Relaxed point defects in Mg2GeO4 (Pnma)

Each is one defect in a periodic cell, named by the atoms that it adds and removes. Nearby atoms may have rearranged, and its site needn't be the most stable one. Unless it was free, the lattice is the bulk crystal's, which may come from another functional.

Mn in place of one Ge atom (Ge15Mg32MnO64, charge +3, atomic moments summing to 1.8 μB), relaxed in r2SCAN:
112
Lattice="0 -6.0233 -9.8262 0 6.0233 -9.8262 10.2929 -6.0233 0" pbc="T T T"
Ge 0.986 -1.538 -17.494
Mg 5.154 -3.023 -17.213
Ge 9.309 -4.519 -16.892
O 6.056 -1.475 -16.19
O 0.642 1.504 -16.085
O 8.6 -5.912 -16.037
O 8.602 -3.125 -16.037
O 5.786 -4.52 -15.879
O 3.459 -3.128 -15.895
O 3.449 0.172 -15.829
O 0.983 -1.507 -15.743
Ge 4.188 -4.52 -15.046
Mg 7.47 -4.52 -14.705
Mg 0 -3.012 -14.733
Mg 2.8 -1.63 -14.68
Mg 0.007 -0.001 -14.742
Ge 6.12 -1.512 -14.441
O 9.357 -4.519 -13.73
O 6.848 -6.145 -13.593
O 6.846 -2.895 -13.593
O 4.515 -1.498 -13.614
O 9.667 -7.522 -13.413
O 1.689 -2.898 -13.412
O 1.717 -0.119 -13.432
O 4.202 -4.52 -13.296
Ge 0.965 -1.496 -12.57
Mg 5.154 -6.016 -12.28
Mg 2.312 -4.519 -12.303
Mg 5.153 -3.023 -12.28
Mg 5.176 -0.047 -12.262
Mg 2.229 1.504 -12.27
Mg 7.991 -7.524 -12.247
Mg 7.99 -1.514 -12.247
Ge 9.291 -4.519 -11.984
O 6.112 -7.516 -11.278
O 6.11 -1.523 -11.278
O 8.6 -9.148 -11.128
O 8.578 -5.909 -11.126
O 0.639 -4.519 -11.129
O 8.58 -3.128 -11.126
O 8.598 0.111 -11.128
O 0.593 1.504 -11.14
O 3.45 -5.91 -10.968
O 3.45 -3.128 -10.968
O 3.451 0.131 -11.049
O 5.769 1.504 -11.004
O 3.452 2.878 -11.049
O 5.77 -4.52 -10.931
O 0.936 -1.494 -10.826
O 0.937 4.504 -10.826
Ge 4.168 1.504 -10.158
Ge 4.164 -4.519 -10.119
Mg 2.831 -7.551 -9.882
Mg 2.831 -1.486 -9.882
Mg 10.285 -9.022 -9.817
Mg 10.275 -6.018 -9.817
Mg 7.466 -4.519 -9.79
Mg 10.276 -3.019 -9.817
Mg 10.284 -0.016 -9.817
Mg 7.468 1.503 -9.8
Ge 6.148 -7.54 -9.535
Ge 6.147 -1.5 -9.534
O 9.366 -10.542 -8.811
O 9.334 -4.519 -8.804
O 6.856 -8.926 -8.674
O 4.526 -7.543 -8.728
O 6.842 -6.136 -8.67
O 6.839 -2.904 -8.669
O 4.525 -1.495 -8.727
O 6.858 -0.115 -8.675
O 9.672 -7.519 -8.476
O 1.722 -6.176 -8.522
O 1.722 -2.861 -8.521
O 9.671 -1.517 -8.476
O 1.707 -0.099 -8.536
O 1.706 3.109 -8.535
O 4.206 1.504 -8.412
O 4.18 -4.519 -8.344
Ge 0.986 -1.476 -7.667
Mg 5.169 -6.065 -7.466
Mg 2.202 -4.518 -7.545
Mg 5.167 -2.973 -7.461
Mg 5.154 0.008 -7.387
Mg 2.314 1.505 -7.41
Mg 7.987 -7.529 -7.324
Mg 7.986 -1.508 -7.324
Ge 9.303 -4.519 -7.059
O 6.057 -1.538 -6.364
O 8.566 -5.898 -6.193
O 8.567 -3.139 -6.193
O 0.619 1.504 -6.243
O 3.458 0.113 -6.069
O 5.674 -4.519 -5.987
O 3.451 -3.192 -5.999
O 0.983 -1.506 -5.916
Mn 4.141 -4.524 -5.289
Mg 0.008 -3.014 -4.916
Mg 2.8 -1.387 -4.855
Mg 0 -0.002 -4.907
Mg 7.541 -4.52 -4.811
Ge 6.12 -1.502 -4.615
O 9.374 -4.519 -3.881
O 6.817 -6.121 -3.773
O 6.815 -2.919 -3.774
O 4.515 -1.515 -3.787
O 4.262 -4.515 -3.651
O 9.667 -7.538 -3.587
O 1.715 -2.897 -3.605
O 1.691 -0.118 -3.585
Ge 0.965 -1.519 -2.744
Mg 5.176 -2.968 -2.437
Ge 9.335 -4.519 -2.134

Mn in place of one Ge atom (Ge15Mg32MnO64, charge +1, atomic moments summing to 1.9 μB), loosely relaxed in r2SCAN:
112
Lattice="0 -6.0233 -9.8262 0 6.0233 -9.8262 10.2929 -6.0233 0" pbc="T T T"
Ge 0.981 -1.527 -17.505
Mg 5.152 -3.019 -17.205
Ge 9.314 -4.52 -16.886
O 6.074 -1.488 -16.183
O 0.637 1.503 -16.072
O 8.597 -5.912 -16.035
O 8.599 -3.127 -16.035
O 5.78 -4.519 -15.878
O 3.454 -3.125 -15.898
O 3.467 0.164 -15.86
O 0.971 -1.507 -15.753
Ge 4.179 -4.518 -15.051
Mg 7.463 -4.52 -14.707
Mg 2.818 -1.574 -14.714
Mg 0.001 -0.004 -14.74
Ge 6.126 -1.513 -14.432
O 9.352 -4.52 -13.725
O 6.846 -6.139 -13.585
O 6.845 -2.901 -13.585
O 4.519 -1.505 -13.608
O 9.664 -7.529 -13.417
O 1.695 -2.899 -13.431
O 1.708 -0.124 -13.442
O 4.201 -4.52 -13.301
Ge 0.968 -1.505 -12.584
Mg 5.15 -6.019 -12.279
Mg 2.31 -4.52 -12.308
Mg 5.15 -3.02 -12.28
Mg 5.167 -0.025 -12.277
Mg 2.266 1.503 -12.306
Mg 7.988 -7.529 -12.246
Mg 7.988 -1.511 -12.247
Ge 9.303 -4.52 -11.976
O 6.101 -7.521 -11.268
O 6.101 -1.516 -11.269
O 8.596 -9.151 -11.123
O 8.586 -5.91 -11.122
O 0.633 -4.52 -11.139
O 8.588 -3.128 -11.123
O 8.594 0.111 -11.122
O 0.613 1.503 -11.149
O 3.447 -5.911 -10.978
O 3.447 -3.128 -10.979
O 3.451 0.122 -11.027
O 5.772 1.504 -10.988
O 3.453 2.886 -11.028
O 5.771 -4.52 -10.945
O 0.943 -1.503 -10.837
O 0.943 4.511 -10.837
Ge 4.169 1.503 -10.154
Ge 4.165 -4.519 -10.132
Mg 2.835 -7.542 -9.874
Mg 2.834 -1.497 -9.874
Mg 10.289 -9.031 -9.823
Mg 10.285 -6.021 -9.825
Mg 7.462 -4.519 -9.798
Mg 10.285 -3.017 -9.826
Mg 10.289 -0.008 -9.823
Mg 7.463 1.505 -9.799
Ge 6.134 -7.532 -9.521
Ge 6.134 -1.504 -9.522
O 9.357 -10.543 -8.808
O 9.34 -4.519 -8.807
O 6.848 -8.923 -8.67
O 4.52 -7.534 -8.706
O 6.842 -6.135 -8.664
O 6.841 -2.903 -8.665
O 4.52 -1.503 -8.707
O 6.85 -0.115 -8.67
O 9.668 -7.524 -8.491
O 1.714 -6.158 -8.52
O 1.713 -2.881 -8.52
O 9.668 -1.514 -8.491
O 1.706 -0.108 -8.539
O 1.705 3.115 -8.538
O 4.188 -4.518 -8.368
O 4.204 1.504 -8.406
Ge 0.982 -1.488 -7.678
Mg 2.254 -4.52 -7.473
Mg 5.161 -6.042 -7.419
Mg 5.163 -2.994 -7.422
Mg 5.151 0.005 -7.378
Mg 2.311 1.504 -7.411
Mg 7.986 -7.533 -7.33
Mg 7.986 -1.505 -7.33
Ge 9.307 -4.519 -7.059
O 6.073 -1.526 -6.357
O 8.572 -5.902 -6.2
O 8.573 -3.136 -6.201
O 0.621 1.503 -6.241
O 3.452 0.113 -6.072
O 5.705 -4.519 -6.018
O 3.465 -3.175 -6.032
O 0.971 -1.507 -5.926
Mn 4.156 -4.516 -5.252
Mg 10.291 -6.025 -4.91
Mg 0.001 -3.013 -4.915
Mg 2.817 -1.436 -4.887
Mg 0 3.009 -4.91
Mg 7.493 -4.519 -4.834
Ge 6.124 -1.503 -4.606
O 9.358 -4.52 -3.887
O 6.835 -6.135 -3.76
O 6.834 -2.904 -3.76
O 4.518 -1.51 -3.782
O 9.664 -7.533 -3.591
O 4.211 -4.52 -3.567
O 1.706 -2.893 -3.615
O 1.696 -0.117 -3.605
Ge 0.968 -1.511 -2.758
Mg 5.168 -2.989 -2.45
Ge 9.324 -4.52 -2.137

Mn in place of one Ge atom (Ge15Mg32MnO64, charge -1, atomic moments summing to 3.8 μB), loosely relaxed in r2SCAN:
112
Lattice="0 -6.0233 -9.8262 0 6.0233 -9.8262 10.2929 -6.0233 0" pbc="T T T"
Ge 0.978 -1.492 -17.508
Mg 5.136 -2.993 -17.19
Ge 9.312 -4.518 -16.888
O 6.093 -1.503 -16.173
O 0.622 1.506 -16.073
O 8.591 -5.908 -16.038
O 8.591 -3.126 -16.039
O 3.394 0.135 -15.98
O 5.77 -4.512 -15.871
O 3.442 -3.117 -15.894
O 0.937 -1.504 -15.759
Ge 4.164 -4.511 -15.052
Mg 2.851 -1.44 -14.81
Mg 7.449 -4.522 -14.704
Mg 0.005 0 -14.743
Mg 0.004 3.005 -14.744
Ge 6.123 -1.491 -14.426
O 9.348 -4.522 -13.725
O 6.835 -6.147 -13.585
O 6.842 -2.899 -13.586
O 4.518 -1.51 -13.608
O 9.665 -7.528 -13.415
O 1.689 -2.909 -13.446
O 1.698 -0.121 -13.443
O 4.199 -4.526 -13.303
O 4.228 1.469 -13.156
Ge 0.981 -1.514 -12.597
Mg 5.141 -6.042 -12.298
Mg 2.309 -4.522 -12.326
Mg 5.149 -3.014 -12.295
Mg 7.983 -1.51 -12.254
Mg 5.156 0 -12.26
Mg 2.354 1.491 -12.323
Mg 7.977 -7.534 -12.25
Ge 9.329 -4.522 -11.975
O 6.087 -7.533 -11.257
O 6.097 -1.518 -11.261
O 0.621 -4.522 -11.162
O 0.642 1.502 -11.156
O 8.594 -9.154 -11.123
O 8.604 -5.913 -11.128
O 8.607 -3.13 -11.129
O 8.596 0.108 -11.123
O 3.446 -5.917 -11.007
O 5.783 -4.528 -10.981
O 3.45 -3.132 -11.005
O 3.445 0.091 -10.93
O 5.79 1.494 -10.899
O 3.452 2.901 -10.942
O 0.949 4.513 -10.851
O 0.944 -1.511 -10.847
Ge 4.176 -4.527 -10.159
Ge 4.17 1.497 -10.116
Mg 2.841 -7.521 -9.852
Mg 10.288 -9.04 -9.835
Mg 7.458 -4.519 -9.791
Mg 2.84 -1.53 -9.849
Mg 0.008 -0.006 -9.824
Mg 7.457 1.509 -9.768
Mg 0.008 3.011 -9.825
Ge 6.112 -7.515 -9.503
Ge 6.124 -1.51 -9.509
O 9.34 -10.543 -8.813
O 9.357 -4.52 -8.811
O 6.84 -8.911 -8.656
O 4.514 -7.512 -8.681
O 6.865 -6.137 -8.672
O 6.871 -2.893 -8.679
O 4.524 -1.512 -8.691
O 6.85 -0.119 -8.657
O 1.686 -6.133 -8.554
O 1.677 -2.91 -8.557
O 9.659 -7.537 -8.506
O 9.664 -1.501 -8.507
O 1.696 -0.126 -8.52
O 1.695 3.131 -8.522
O 4.213 -4.52 -8.427
O 4.196 1.508 -8.365
Ge 0.973 -1.525 -7.684
Mg 2.352 -4.521 -7.397
Mg 5.141 -0.008 -7.365
Mg 2.306 1.504 -7.402
Mg 7.972 -7.522 -7.338
Mg 5.141 -5.957 -7.295
Mg 5.157 -3.056 -7.332
Mg 7.979 -1.511 -7.338
Ge 9.314 -4.519 -7.058
O 6.101 -1.495 -6.353
O 8.611 -5.92 -6.217
O 3.404 -3.095 -6.223
O 8.62 -3.112 -6.218
O 0.63 1.502 -6.237
O 5.824 -4.486 -6.095
O 3.442 0.121 -6.072
O 0.935 -1.511 -5.935
Mn 4.027 -4.448 -5.154
Mg 2.845 -1.54 -4.998
Mg 10.287 -6.027 -4.916
Mg 7.395 -4.519 -4.904
Mg 10.291 -3.015 -4.916
Ge 6.127 -1.531 -4.607
O 9.337 -4.522 -3.904
O 4.516 -1.534 -3.797
O 6.875 -6.154 -3.732
O 6.873 -2.889 -3.731
O 9.674 -7.541 -3.588
O 1.71 -2.905 -3.626
O 1.696 -0.115 -3.624
Ge 0.992 -1.513 -2.775
Mg 5.159 -3.046 -2.441
Ge 9.305 -4.523 -2.155
Mg -0.001 -0.002 -0.009

Mn in place of one Ge atom (Ge15Mg32MnO64, charge -2, atomic moments summing to 4.6 μB), loosely relaxed in r2SCAN:
112
Lattice="0 -6.0233 -9.8262 0 6.0233 -9.8262 10.2929 -6.0233 0" pbc="T T T"
Ge 0.997 -1.467 -17.498
Mg 5.128 -2.99 -17.189
Ge 9.316 -4.518 -16.886
O 6.109 -1.52 -16.179
O 3.385 0.006 -16.093
O 0.62 1.504 -16.068
O 8.588 -5.905 -16.034
O 8.59 -3.13 -16.034
O 5.766 -4.515 -15.866
O 3.436 -3.128 -15.892
O 0.909 -1.509 -15.752
Ge 4.16 -4.513 -15.046
Mg 2.864 -1.413 -14.852
Mg 7.446 -4.523 -14.705
Mg 0.005 0.001 -14.74
Mg 0.005 3.005 -14.739
Ge 6.109 -1.481 -14.432
O 9.346 -4.522 -13.718
O 6.838 -6.154 -13.592
O 6.839 -2.891 -13.591
O 4.511 -1.52 -13.606
O 9.66 -7.532 -13.412
O 1.674 -2.924 -13.441
O 1.688 -0.124 -13.441
O 4.201 -4.52 -13.298
O 4.206 1.497 -13.061
Ge 0.981 -1.519 -12.6
Mg 7.971 -7.533 -12.26
Mg 5.149 -6.037 -12.302
Mg 2.307 -4.523 -12.326
Mg 5.149 -3.006 -12.299
Mg 7.974 -1.508 -12.259
Mg 5.135 0.016 -12.265
Mg 2.364 1.497 -12.335
Ge 9.338 -4.522 -11.967
O 6.094 -7.534 -11.264
O 6.097 -1.507 -11.266
O 0.615 -4.522 -11.163
O 8.591 -9.152 -11.123
O 8.608 -5.914 -11.128
O 8.611 -3.128 -11.128
O 8.591 0.109 -11.122
O 0.646 1.502 -11.144
O 3.449 -5.912 -11.016
O 5.788 -4.522 -10.992
O 3.451 -3.128 -11.015
O 3.432 0.086 -10.899
O 5.79 1.5 -10.869
O 3.438 2.92 -10.9
O 0.942 -1.514 -10.849
O 0.943 4.519 -10.849
Ge 4.179 -4.521 -10.168
Ge 4.161 1.501 -10.11
Mg 10.29 -9.041 -9.83
Mg 2.841 -7.504 -9.841
Mg 7.456 -4.517 -9.785
Mg 2.841 -1.538 -9.841
Mg 0.016 -0.014 -9.811
Mg 7.456 1.508 -9.759
Mg 0.016 3.018 -9.811
Ge 6.128 -7.527 -9.51
Ge 6.131 -1.502 -9.512
O 9.334 -10.542 -8.811
O 9.363 -4.52 -8.809
O 6.853 -8.917 -8.651
O 4.53 -7.523 -8.701
O 6.89 -6.151 -8.691
O 6.885 -2.882 -8.691
O 4.533 -1.505 -8.704
O 6.857 -0.115 -8.651
O 1.673 -6.113 -8.575
O 1.67 -2.931 -8.577
O 9.675 -7.544 -8.496
O 9.674 -1.495 -8.497
O 1.702 -0.139 -8.507
O 1.699 3.142 -8.507
O 4.229 -4.518 -8.446
O 4.194 1.506 -8.355
Ge 1 -1.552 -7.672
Mg 5.127 -0.018 -7.361
Mg 2.308 1.503 -7.394
Mg 7.98 -7.521 -7.339
Mg 5.115 -5.976 -7.297
Mg 2.406 -4.52 -7.34
Mg 5.12 -3.053 -7.313
Mg 7.98 -1.513 -7.337
Ge 9.314 -4.518 -7.055
O 6.109 -1.487 -6.354
O 3.384 -2.993 -6.284
O 8.622 -5.924 -6.215
O 5.888 -4.51 -6.183
O 8.626 -3.11 -6.217
O 0.63 1.502 -6.234
O 3.432 0.127 -6.067
O 0.908 -1.507 -5.926
Mn 4.108 -4.49 -5.143
Mg 2.859 -1.58 -5.029
Mg 10.284 -6.026 -4.915
Mg 7.378 -4.522 -4.925
Mg 10.287 -3.017 -4.916
Ge 6.106 -1.54 -4.608
O 9.328 -4.522 -3.903
O 4.508 -1.5 -3.781
O 6.871 -6.152 -3.738
O 6.867 -2.891 -3.737
O 9.662 -7.533 -3.584
O 1.685 -2.904 -3.613
O 1.684 -0.106 -3.619
Ge 0.984 -1.505 -2.774
Mg 5.131 -3.037 -2.437
Ge 9.299 -4.522 -2.155
Mg 10.29 -6.022 -0.004

Mn in place of one Ge atom (Ge15Mg32MnO64, atomic moments summing to 2.9 μB), loosely relaxed in r2SCAN:
112
Lattice="0 -6.0233 -9.8262 0 6.0233 -9.8262 10.2929 -6.0233 0" pbc="T T T"
Ge 0.977 -1.506 -17.508
Mg 5.146 -3.01 -17.194
Ge 9.317 -4.519 -16.887
O 6.083 -1.493 -16.179
O 0.631 1.504 -16.069
O 8.594 -5.91 -16.037
O 8.596 -3.127 -16.037
O 3.448 0.156 -15.956
O 5.774 -4.519 -15.871
O 3.448 -3.124 -15.896
O 0.955 -1.501 -15.757
Ge 4.168 -4.52 -15.051
Mg 2.839 -1.498 -14.771
Mg 7.456 -4.519 -14.705
Mg 0.002 0.001 -14.741
Mg 0.002 3.008 -14.74
Ge 6.124 -1.498 -14.429
O 9.348 -4.519 -13.725
O 6.845 -6.144 -13.585
O 6.843 -2.895 -13.585
O 4.517 -1.498 -13.612
O 9.669 -7.527 -13.416
O 1.699 -2.898 -13.445
O 1.708 -0.116 -13.447
O 4.2 -4.52 -13.303
Ge 0.982 -1.506 -12.594
Mg 5.146 -6.03 -12.291
Mg 2.31 -4.52 -12.323
Mg 5.146 -3.01 -12.291
Mg 5.154 0.003 -12.266
Mg 2.326 1.504 -12.311
Mg 7.985 -7.531 -12.249
Mg 7.985 -1.508 -12.248
Ge 9.318 -4.519 -11.975
O 6.096 -7.528 -11.265
O 6.096 -1.511 -11.265
O 0.629 -4.52 -11.154
O 0.631 1.504 -11.155
O 8.596 -9.15 -11.123
O 8.596 -5.91 -11.125
O 8.597 -3.128 -11.126
O 8.595 0.112 -11.122
O 3.447 -5.914 -10.997
O 5.777 -4.521 -10.972
O 3.448 -3.125 -10.997
O 3.448 0.109 -10.969
O 3.45 2.9 -10.969
O 5.783 1.503 -10.926
O 0.945 -1.506 -10.844
O 0.946 4.514 -10.844
Ge 4.17 -4.519 -10.155
Ge 4.169 1.504 -10.126
Mg 2.836 -7.528 -9.862
Mg 2.836 -1.51 -9.862
Mg 7.456 -4.52 -9.798
Mg -0.001 -3.013 -9.829
Mg 0.001 -0.001 -9.827
Mg 7.461 1.504 -9.779
Mg 0.001 3.009 -9.827
Mg -0.001 6.021 -9.828
Ge 6.125 -7.529 -9.515
Ge 6.125 -1.51 -9.515
O 9.349 -10.543 -8.81
O 9.345 -4.52 -8.81
O 6.848 -8.916 -8.659
O 4.519 -7.53 -8.696
O 6.844 -6.134 -8.668
O 6.843 -2.905 -8.668
O 4.518 -1.507 -8.696
O 6.849 -0.123 -8.66
O 9.663 -7.529 -8.499
O 1.699 -6.141 -8.535
O 1.697 -2.896 -8.535
O 9.663 -1.509 -8.499
O 1.697 -0.115 -8.528
O 1.696 3.124 -8.528
O 4.203 -4.52 -8.41
O 4.199 1.505 -8.376
Ge 0.977 -1.507 -7.682
Mg 5.133 -6.015 -7.381
Mg 2.321 -4.519 -7.417
Mg 5.132 -3.023 -7.381
Mg 5.146 -0.004 -7.369
Mg 2.307 1.505 -7.406
Mg 7.977 -7.53 -7.335
Mg 7.977 -1.507 -7.335
Ge 9.308 -4.519 -7.06
O 6.083 -1.52 -6.353
O 8.581 -5.907 -6.208
O 8.582 -3.13 -6.209
O 0.621 1.504 -6.24
O 3.448 -3.17 -6.131
O 3.447 0.109 -6.07
O 5.723 -4.519 -6.048
O 0.954 -1.512 -5.931
Mn 4.146 -4.519 -5.202
Mg 7.449 -4.519 -4.865
Mg 2.839 -1.517 -4.946
Mg 0 -0.002 -4.912
Mg 0 3.011 -4.912
Ge 6.124 -1.516 -4.603
O 9.347 -4.519 -3.896
O 4.517 -1.517 -3.786
O 6.854 -6.139 -3.749
O 6.852 -2.9 -3.75
O 9.669 -7.534 -3.589
O 1.707 -2.899 -3.62
O 1.7 -0.118 -3.618
O 4.226 -4.521 -3.411
Ge 0.982 -1.509 -2.767
Mg 5.154 -3.02 -2.441
Ge 9.314 -4.519 -2.146

Mn in place of one Ge atom (Ge15Mg32MnO64, charge +2, atomic moments summing to 1 μB), loosely relaxed in r2SCAN:
112
Lattice="0 -6.0233 -9.8262 0 6.0233 -9.8262 10.2929 -6.0233 0" pbc="T T T"
Ge 0.985 -1.541 -17.5
Mg 5.155 -3.024 -17.212
Ge 9.309 -4.519 -16.886
O 6.057 -1.473 -16.188
O 0.644 1.504 -16.081
O 8.6 -5.912 -16.031
O 8.602 -3.126 -16.032
O 5.789 -4.52 -15.882
O 3.46 -3.128 -15.898
O 3.45 0.17 -15.833
O 0.983 -1.508 -15.747
Ge 4.193 -4.519 -15.052
Mg 7.47 -4.519 -14.707
Mg 0.001 -3.014 -14.731
Mg 2.8 -1.635 -14.68
Mg 0.004 -0.002 -14.741
Ge 6.12 -1.514 -14.439
O 9.357 -4.519 -13.723
O 6.848 -6.147 -13.589
O 6.847 -2.892 -13.589
O 4.515 -1.498 -13.612
O 9.665 -7.523 -13.417
O 1.691 -2.899 -13.417
O 1.717 -0.121 -13.435
O 4.204 -4.52 -13.301
Ge 0.964 -1.5 -12.575
Mg 5.154 -6.014 -12.275
Mg 2.309 -4.519 -12.297
Mg 5.153 -3.025 -12.276
Mg 5.174 -0.047 -12.26
Mg 2.224 1.504 -12.269
Mg 7.998 -7.519 -12.239
Mg 7.997 -1.519 -12.239
Ge 9.292 -4.519 -11.974
O 6.111 -7.518 -11.275
O 6.11 -1.521 -11.274
O 8.594 -9.149 -11.124
O 8.58 -5.909 -11.118
O 0.638 -4.52 -11.124
O 8.581 -3.128 -11.118
O 3.451 0.13 -11.051
O 8.593 0.111 -11.124
O 0.597 1.504 -11.136
O 3.452 2.879 -11.051
O 3.449 -5.911 -10.973
O 3.451 -3.127 -10.973
O 5.767 1.503 -11.006
O 5.773 -4.52 -10.937
O 0.939 -1.495 -10.83
O 0.94 4.505 -10.83
Ge 4.168 1.504 -10.16
Ge 4.167 -4.519 -10.129
Mg 2.831 -7.547 -9.88
Mg 2.831 -1.49 -9.879
Mg 10.283 -9.022 -9.82
Mg 10.277 -6.017 -9.818
Mg 7.467 -4.519 -9.798
Mg 10.278 -3.02 -9.818
Mg 10.282 -0.017 -9.82
Mg 7.469 1.503 -9.803
Ge 6.147 -7.54 -9.53
Ge 6.147 -1.5 -9.529
O 9.365 -10.543 -8.807
O 9.332 -4.519 -8.8
O 6.856 -8.925 -8.671
O 4.525 -7.544 -8.724
O 6.841 -6.136 -8.667
O 6.839 -2.904 -8.666
O 4.525 -1.494 -8.722
O 6.858 -0.114 -8.672
O 9.671 -7.52 -8.481
O 1.722 -6.176 -8.523
O 1.721 -2.862 -8.523
O 9.671 -1.518 -8.481
O 1.71 -0.099 -8.541
O 1.709 3.108 -8.54
O 4.18 -4.519 -8.351
O 4.207 1.504 -8.414
Ge 0.985 -1.473 -7.674
Mg 5.168 -6.064 -7.469
Mg 2.198 -4.519 -7.549
Mg 5.167 -2.974 -7.465
Mg 5.156 0.009 -7.386
Mg 2.311 1.504 -7.411
Mg 7.992 -7.532 -7.327
Mg 7.991 -1.505 -7.327
Ge 9.305 -4.519 -7.054
O 6.057 -1.54 -6.362
O 8.564 -5.898 -6.19
O 8.565 -3.14 -6.19
O 0.619 1.504 -6.238
O 3.459 0.114 -6.071
O 5.674 -4.519 -5.992
O 3.451 -3.191 -6.004
O 0.983 -1.505 -5.921
Mn 4.14 -4.523 -5.292
Mg 0.005 -3.012 -4.915
Mg 2.8 -1.381 -4.854
Mg 0.002 -0.001 -4.905
Mg 7.541 -4.52 -4.812
Ge 6.12 -1.501 -4.612
O 9.371 -4.519 -3.877
O 6.812 -6.118 -3.773
O 6.811 -2.921 -3.774
O 4.515 -1.515 -3.786
O 4.261 -4.515 -3.652
O 9.665 -7.537 -3.591
O 1.715 -2.895 -3.608
O 1.693 -0.116 -3.591
Ge 0.964 -1.515 -2.749
Mg 5.174 -2.969 -2.435
Ge 9.336 -4.519 -2.127

N in place of one O atom (Ge16Mg32NO63, charge +1, atomic moments summing to 1.4 μB), loosely relaxed in r2SCAN:
112
Lattice="0 -6.0233 -9.8262 0 6.0233 -9.8262 10.2929 -6.0233 0" pbc="T T T"
Ge 0.95 -1.567 -17.508
Mg 5.152 -3.01 -17.19
Ge 9.317 -4.52 -16.894
O 6.106 -1.513 -16.175
O 0.654 1.525 -16.108
O 8.614 -5.913 -16.044
O 8.612 -3.125 -16.044
O 5.774 -4.521 -15.868
O 3.448 -3.131 -15.899
O 3.489 0.089 -15.866
O 0.95 -1.509 -15.757
Ge 4.169 -4.521 -15.044
Mg 2.845 -1.529 -14.756
Mg 10.284 -6.043 -14.731
Mg 7.456 -4.509 -14.704
Mg 10.289 -3.007 -14.733
Ge 6.128 -1.503 -14.425
O 9.356 -4.526 -13.737
O 6.848 -6.129 -13.587
O 6.852 -2.894 -13.577
O 4.525 -1.503 -13.599
O 9.672 -7.542 -13.397
O 1.706 -2.905 -13.433
O 1.699 -0.126 -13.431
O 4.193 -4.51 -13.293
Ge 0.984 -1.519 -12.581
Mg 7.962 -7.524 -12.273
Mg 5.138 -6.014 -12.283
Mg 2.298 -4.526 -12.306
Mg 5.149 -3.01 -12.284
Mg 5.168 0.024 -12.294
Mg 2.316 1.521 -12.335
Mg 7.979 -1.524 -12.247
Ge 9.316 -4.531 -11.987
O 6.089 -7.514 -11.272
O 6.08 -1.499 -11.267
O 8.534 -9.169 -11.162
O 0.594 -4.495 -11.15
O 0.632 1.498 -11.167
O 8.611 -5.93 -11.132
O 8.587 -3.149 -11.131
O 8.582 0.1 -11.119
O 3.428 -5.892 -10.981
O 5.764 -4.508 -10.953
O 3.458 0.185 -11.029
O 5.783 1.529 -10.968
O 3.454 2.937 -10.999
O 3.422 -3.111 -10.936
O 0.971 -1.537 -10.809
O 0.938 4.514 -10.843
Ge 4.167 -4.518 -10.125
Ge 4.183 1.559 -10.147
Mg 2.917 -1.374 -9.972
Mg 10.116 -9.001 -9.923
Mg 2.833 -7.523 -9.861
Mg 7.459 -4.522 -9.798
Mg 10.283 -3.021 -9.846
Mg 0.013 0.014 -9.85
Mg 7.438 1.489 -9.796
Mg -0.001 6.015 -9.828
Ge 6.129 -7.533 -9.524
Ge 6.123 -1.511 -9.519
O 9.362 -10.526 -8.82
O 9.354 -4.536 -8.818
O 6.862 -8.92 -8.672
O 4.529 -7.529 -8.694
O 6.868 -6.15 -8.672
O 6.832 -2.905 -8.67
O 4.5 -1.506 -8.708
O 6.84 -0.12 -8.668
O 1.742 -0.125 -8.561
O 9.705 -7.558 -8.512
O 1.7 -6.211 -8.532
O 9.647 -1.524 -8.509
O 1.68 3.081 -8.54
O 4.201 -4.545 -8.373
O 4.207 1.512 -8.398
N 1.726 -3.012 -8.307
Ge 0.966 -1.405 -7.624
Mg 5.203 -6.027 -7.368
Mg 5.143 -3.013 -7.376
Mg 5.146 0.006 -7.374
Mg 2.332 1.521 -7.397
Mg 7.976 -7.536 -7.329
Mg 2.382 -4.798 -7.322
Mg 7.975 -1.513 -7.336
Ge 9.316 -4.518 -7.068
O 6.088 -1.502 -6.366
O 0.632 1.494 -6.251
O 8.602 -5.917 -6.226
O 8.603 -3.126 -6.215
O 5.786 -4.507 -6.053
O 3.437 -3.132 -6.09
O 3.441 0.116 -6.079
O 0.939 -1.472 -5.893
Ge 4.193 -4.507 -5.222
Mg 10.276 -6.013 -4.893
Mg 7.458 -4.504 -4.883
Mg 2.838 -1.496 -4.932
Mg 0.007 3.004 -4.91
Ge 6.121 -1.49 -4.617
O 9.336 -4.516 -3.907
O 6.849 -6.128 -3.76
O 6.842 -2.883 -3.77
O 4.519 -1.492 -3.792
O 9.659 -7.531 -3.582
O 1.697 -2.891 -3.628
O 1.69 -0.109 -3.605
O 4.207 -4.498 -3.48
Ge 0.974 -1.507 -2.765
Mg 5.153 -2.991 -2.471
Ge 9.287 -4.542 -2.163
